Relaxed structures: Au(111) on Ca-ended CaSnO3(010) (orthorhombic perovskite structure)

The metal film is strained to fit the substrate, and the learned potential PET-MAD placed it. DFT then relaxed the substrate's upper half and the film's two nearest planes, with the rest of the film rigid.

The strained film alone (52 Au atoms), relaxed in r2SCAN+rVV10:
52
Lattice="5.4976 5.6703 0 -10.9951 5.6703 0 0 0 35.2007" pbc="T T F"
Au -2.68 1.472 22.342
Au 0.281 1.913 22.346
Au -4.378 3.645 22.342
Au -1.414 4.089 22.341
Au 1.551 4.529 22.339
Au 4.511 4.963 22.343
Au -9.024 5.402 22.347
Au -6.066 5.831 22.346
Au -3.111 6.263 22.341
Au -0.148 6.704 22.34
Au -7.749 8.018 22.348
Au -4.795 8.45 22.343
Au -1.841 8.884 22.345
Au -1.339 2.433 24.748
Au 1.627 2.87 24.744
Au -3.034 4.612 24.748
Au -0.07 5.047 24.749
Au 2.892 5.487 24.749
Au -4.728 6.792 24.746
Au -1.766 7.226 24.749
Au 1.195 7.664 24.748
Au -6.41 8.977 24.75
Au -3.451 9.411 24.749
Au -5.995 4.173 24.751
Au -10.638 5.926 24.751
Au -7.68 6.359 24.751
Au -1.293 0.822 27.108
Au -2.984 3.003 27.108
Au -0.024 3.439 27.108
Au 2.936 3.876 27.108
Au -7.636 4.748 27.108
Au -4.676 5.184 27.108
Au -1.716 5.62 27.108
Au 1.245 6.056 27.108
Au -9.328 6.929 27.108
Au -6.367 7.365 27.108
Au -3.407 7.801 27.108
Au -0.447 8.237 27.108
Au -5.099 9.982 27.108
Au 0.117 1.84 29.476
Au -4.535 3.585 29.476
Au -1.575 4.021 29.476
Au 1.386 4.457 29.476
Au 4.346 4.893 29.476
Au -9.187 5.329 29.476
Au -6.226 5.766 29.476
Au -3.266 6.202 29.476
Au -0.306 6.638 29.476
Au 2.654 7.074 29.476
Au -7.918 7.947 29.476
Au -4.958 8.383 29.476
Au -1.997 8.819 29.476

The substrate's slab alone (24 Ca, 72 O and 24 Sn atoms), relaxed in r2SCAN+rVV10:
120
Lattice="5.4976 5.6703 0 -10.9951 5.6703 0 0 0 35.2007" pbc="T T F"
O -4.482 3.944 5.5
O 1.015 3.944 5.5
O -9.265 6.779 5.5
O -3.767 6.779 5.5
O 1.73 6.779 5.5
O -4.482 9.614 5.5
Sn -2.848 2.864 5.933
Sn 2.649 2.864 5.933
Sn -10.898 5.699 5.933
Sn -5.401 5.699 5.933
Sn 0.097 5.699 5.933
Sn -2.848 8.534 5.933
O -1.174 1.606 6.255
O -7.075 4.441 6.255
O -1.578 4.441 6.255
O 3.92 4.441 6.255
O -6.671 7.276 6.255
O -1.174 7.276 6.255
Ca -5.614 3.124 7.794
Ca -0.117 3.124 7.794
Ca -8.132 5.959 7.794
Ca -2.634 5.959 7.794
Ca 2.863 5.959 7.794
Ca -5.614 8.794 7.794
O -3.335 2.62 7.878
O 2.163 2.62 7.878
O -10.412 5.455 7.878
O -4.914 5.455 7.878
O 0.584 5.455 7.878
O -3.335 8.29 7.878
O -1.101 1.672 9.361
O -7.147 4.507 9.361
O -1.65 4.507 9.361
O 3.848 4.507 9.361
O -6.598 7.342 9.361
O -1.101 7.342 9.361
Sn -2.749 2.826 9.84
Sn -5.498 5.661 9.84
Sn -0.001 5.661 9.84
Sn -8.247 8.496 9.84
Sn -2.749 8.496 9.84
Sn -5.498 11.331 9.84
O -4.403 3.978 10.271
O 1.094 3.978 10.271
O -9.342 6.813 10.271
O -3.844 6.813 10.271
O 1.653 6.813 10.271
O -4.403 9.649 10.271
Ca 0.078 2.528 11.799
O -2.176 3.053 11.799
Ca -8.324 5.364 11.799
Ca -2.827 5.364 11.799
Ca 2.671 5.364 11.799
O -6.07 5.888 11.799
O -0.573 5.888 11.799
O 4.925 5.888 11.799
Ca -5.42 8.199 11.799
Ca 0.078 8.199 11.799
O -7.674 8.723 11.799
O -2.176 8.723 11.799
O -4.415 3.971 13.341
O 1.083 3.971 13.341
O -9.33 6.806 13.341
O -3.832 6.806 13.341
O 1.666 6.806 13.341
O -4.415 9.641 13.341
Sn -2.749 2.834 13.77
Sn 2.748 2.834 13.77
Sn -5.498 5.669 13.77
Sn 0 5.669 13.77
Sn 5.498 5.669 13.77
Sn -2.749 8.504 13.77
O -1.083 1.696 14.192
O -7.163 4.531 14.192
O -1.666 4.531 14.192
O 3.832 4.531 14.192
O -6.581 7.366 14.192
O -1.083 7.366 14.192
O -3.316 2.612 15.737
O 2.182 2.612 15.737
Ca -5.572 3.144 15.729
Ca -0.075 3.144 15.729
O -10.429 5.447 15.737
O -4.931 5.447 15.737
O 0.566 5.447 15.737
Ca -8.172 5.979 15.729
Ca -2.674 5.979 15.729
Ca 2.823 5.979 15.729
O -3.316 8.282 15.737
Ca -5.572 8.814 15.729
O -1.048 1.726 17.289
O -7.199 4.561 17.289
O -1.702 4.561 17.289
O 3.796 4.561 17.289
O -6.545 7.396 17.289
O -1.048 7.397 17.289
Sn -2.766 2.818 17.718
Sn 2.732 2.818 17.718
Sn -5.481 5.653 17.718
Sn 0.016 5.653 17.718
Sn -2.766 8.488 17.718
Sn -5.481 11.323 17.718
O -4.465 3.916 18.106
O 1.033 3.916 18.106
O -9.28 6.751 18.106
O -3.782 6.751 18.106
O 1.716 6.751 18.106
O -4.465 9.586 18.106
Ca -0.125 2.473 19.486
Ca -8.122 5.308 19.486
Ca -2.625 5.308 19.486
Ca 2.873 5.308 19.486
Ca -5.622 8.143 19.486
Ca -0.125 8.143 19.486
O -2.272 3.062 19.669
O -5.975 5.897 19.669
O -0.477 5.897 19.669
O 5.021 5.897 19.67
O -7.77 8.732 19.669
O -2.272 8.732 19.669

The strained film alone (52 Au atoms), relaxed in r2SCAN+rVV10:
52
Lattice="5.4976 5.6703 0 -10.9951 5.6703 0 0 0 35.2007" pbc="T T F"
Au -2.688 1.507 21.93
Au 0.273 1.943 21.93
Au -4.379 3.688 21.93
Au -1.419 4.124 21.93
Au 1.541 4.56 21.93
Au 4.502 4.997 21.93
Au -9.031 5.433 21.93
Au -6.071 5.869 21.93
Au -3.11 6.305 21.93
Au -0.15 6.741 21.93
Au -7.762 8.05 21.93
Au -4.802 8.486 21.93
Au -1.842 8.922 21.93
Au -1.311 2.479 24.348
Au 1.649 2.915 24.348
Au -5.963 4.224 24.348
Au -3.003 4.66 24.348
Au -0.043 5.096 24.348
Au 2.917 5.532 24.348
Au -10.615 5.969 24.348
Au -7.655 6.405 24.348
Au -4.695 6.841 24.348
Au -1.734 7.277 24.348
Au 1.226 7.713 24.348
Au -6.386 9.022 24.348
Au -3.426 9.458 24.348
Au -1.211 0.865 26.701
Au -2.902 3.046 26.701
Au 0.058 3.482 26.701
Au 3.018 3.919 26.701
Au -7.554 4.791 26.701
Au -4.594 5.227 26.701
Au -1.634 5.663 26.701
Au 1.327 6.099 26.701
Au -9.246 6.972 26.701
Au -6.285 7.408 26.701
Au -3.325 7.844 26.701
Au -0.365 8.28 26.701
Au -5.017 10.025 26.701
Au -2.761 1.447 29.069
Au 0.199 1.883 29.069
Au -4.453 3.628 29.069
Au -1.493 4.064 29.069
Au 1.468 4.5 29.069
Au 4.428 4.936 29.069
Au -9.105 5.372 29.069
Au -6.145 5.809 29.069
Au -3.184 6.245 29.069
Au -0.224 6.681 29.069
Au -7.836 7.99 29.069
Au -4.876 8.426 29.069
Au -1.916 8.862 29.069
